Relaxed structures from a DFT study of C on Si's site next to C on Si's site in Si3N4 (P63/m)

They can include metastable forms, forms that only their symmetry keeps from distorting, and reference structures, such as a clean host or a free molecule. Many lattices were held, and may come from another functional. Learned potentials proposed many of the starting structures, and made any amorphous part.

A supercell with the defect (2 C, 96 N and 70 Si atoms, charge +1, net moment 1 μB), relaxed in HSE06:
168
Lattice="0 -13.173 0 11.4082 -6.5865 0 -3.8027 6.5865 11.6245" pbc="T T T"
N 8.628 -15.322 0.729
N 4.101 -15.146 0.728
C 5.435 -14.552 0.726
Si 2.531 -14.293 0.726
Si 10.039 -14.317 0.731
N 5.326 -13.047 0.723
N 1.364 -11.201 0.733
N 9.018 -11.179 0.725
Si -0.237 -10.518 0.738
Si 7.416 -10.504 0.718
N -0.018 -8.807 0.737
N 4.825 -8.765 0.737
N 7.622 -8.784 0.72
Si 1.581 -8.176 0.739
Si 9.207 -8.087 0.721
Si 6.234 -7.759 0.731
N 1.356 -6.456 0.733
N 8.971 -6.361 0.732
N 4.983 -4.732 0.73
C 3.627 -4.6 0.731
N 1.135 -2.187 0.722
N 6.152 -15.025 1.992
N 2.939 -4.584 1.95
Si 7.741 -15.785 2.122
Si 1.374 -5.477 2.138
N 7.537 -4.351 2.138
N 10.36 -17.584 2.2
N 2.402 -13.366 2.183
N 10.015 -13.364 2.181
Si 5.211 -12.049 2.161
Si 2.213 -11.642 2.183
Si 9.844 -11.637 2.181
N 3.823 -11 2.162
N 6.602 -11.004 2.169
Si 4.023 -9.281 2.191
N 2.423 -8.595 2.199
N 10.069 -8.528 2.166
N 6.189 -6.799 2.181
Si 8.942 -5.406 2.185
Si 5.987 -5.089 2.192
N 0.048 -4.379 2.168
Si 0.25 -2.654 2.159
Si 5.362 -14.675 3.531
Si 3.624 -3.942 3.525
N 3.775 -2.221 3.487
N 8.556 -15.314 3.589
Si 9.998 -14.326 3.624
N 5.194 -12.965 3.625
N 1.365 -11.202 3.637
N 8.999 -11.19 3.63
Si 7.404 -10.498 3.625
N 7.615 -8.78 3.618
Si 1.581 -8.123 3.648
Si 9.206 -8.092 3.624
Si 6.225 -7.752 3.643
N 1.437 -6.382 3.609
N 8.987 -6.364 3.638
N 5.186 -4.625 3.627
N 1.028 -2.189 3.631
Si 2.41 -1.151 3.62
Si -0.227 -10.501 3.655
N -0.024 -8.781 3.651
N 4.816 -8.766 3.651
N 2.793 -4.412 4.997
N 6.186 -1.979 5.009
Si 5.177 -12.013 5.078
Si 2.2 -11.655 5.09
N 3.792 -10.977 5.092
N 6.588 -10.999 5.077
Si 3.997 -9.26 5.107
N 2.405 -8.564 5.117
N -1.42 -6.798 5.084
N 6.188 -6.799 5.093
Si 1.386 -5.435 5.066
Si 8.98 -5.426 5.104
Si -1.592 -5.07 5.089
Si 6.017 -5.075 5.091
N 0.002 -4.398 5.082
N 7.598 -4.387 5.074
Si 0.205 -2.679 5.084
Si 7.782 -2.666 5.054
N -1.373 -1.954 5.084
N 2.392 -0.212 5.078
N -1.026 2.182 5.125
N 8.595 -15.344 6.514
N 5.207 -12.965 6.529
N 8.978 -11.207 6.542
Si 7.392 -10.501 6.537
N 7.597 -8.781 6.537
Si 9.191 -8.102 6.544
Si -1.402 -7.744 6.539
N 1.419 -6.377 6.531
N 5.171 -4.619 6.529
Si 3.586 -3.915 6.491
N 1.011 -2.183 6.54
N 3.792 -2.199 6.491
Si 5.383 -1.518 6.496
Si 2.411 -1.161 6.532
N 1.361 -11.214 6.553
Si -0.221 -10.501 6.596
N -0.019 -8.784 6.595
N 4.791 -8.753 6.57
Si 1.575 -8.108 6.583
Si 6.209 -7.747 6.553
N 9.018 -6.372 6.564
Si 5.178 -12.017 7.988
N 3.795 -10.975 8.008
N 6.581 -10.997 7.993
Si 3.979 -9.253 8.029
N -1.411 -6.8 7.998
N 6.183 -6.795 8.004
Si 1.38 -5.428 7.986
Si -1.597 -5.068 8
Si 6.009 -5.069 7.988
N -0.006 -4.393 7.999
N 2.789 -4.411 7.965
N 7.602 -4.394 7.993
Si 0.203 -2.676 7.997
Si 7.802 -2.675 7.978
N -1.385 -1.97 8
N 6.222 -1.958 7.967
N 2.389 -0.214 7.991
Si -2.421 1.157 8.026
Si 2.214 1.51 7.991
N 2.38 -8.569 8.07
N -1.015 2.179 8.091
N 1.397 -6.378 9.442
N 5.194 -4.603 9.445
Si 3.599 -3.912 9.429
N 3.811 -2.195 9.439
Si 5.402 -1.509 9.438
Si 2.423 -1.166 9.442
N -2.782 4.402 9.433
Si 7.382 -10.501 9.453
N 7.583 -8.78 9.454
N 4.753 -8.727 9.493
Si 1.558 -8.089 9.548
Si -1.396 -7.738 9.455
Si 6.195 -7.739 9.463
N -2.433 -4.613 9.454
N 1.019 -2.183 9.451
Si -2.22 -1.534 9.459
N -2.369 0.207 9.483
N 5.182 0.219 9.451
N 1.382 1.959 9.455
N -0.03 -8.807 9.597
Si -0.179 2.645 9.561
Si 5.139 -11.994 10.903
N 6.558 -10.999 10.902
N 3.735 -10.938 10.944
N -1.401 -6.779 10.894
N 6.212 -6.776 10.904
Si 1.41 -5.462 10.908
Si -1.588 -5.056 10.906
Si 6.04 -5.05 10.894
N 0.022 -4.415 10.928
N 2.801 -4.418 10.889
N 7.652 -4.377 10.909
Si 0.222 -2.696 10.908
N -1.377 -2.006 10.906
N 6.263 -1.943 10.899
N 2.387 -0.213 10.905
Si 2.184 1.497 10.891
Si -3.554 3.935 10.909
Si 3.939 -9.199 10.96
Si -2.43 1.112 10.954
N 2.349 -8.439 11.086
N -0.865 2.003 11.137
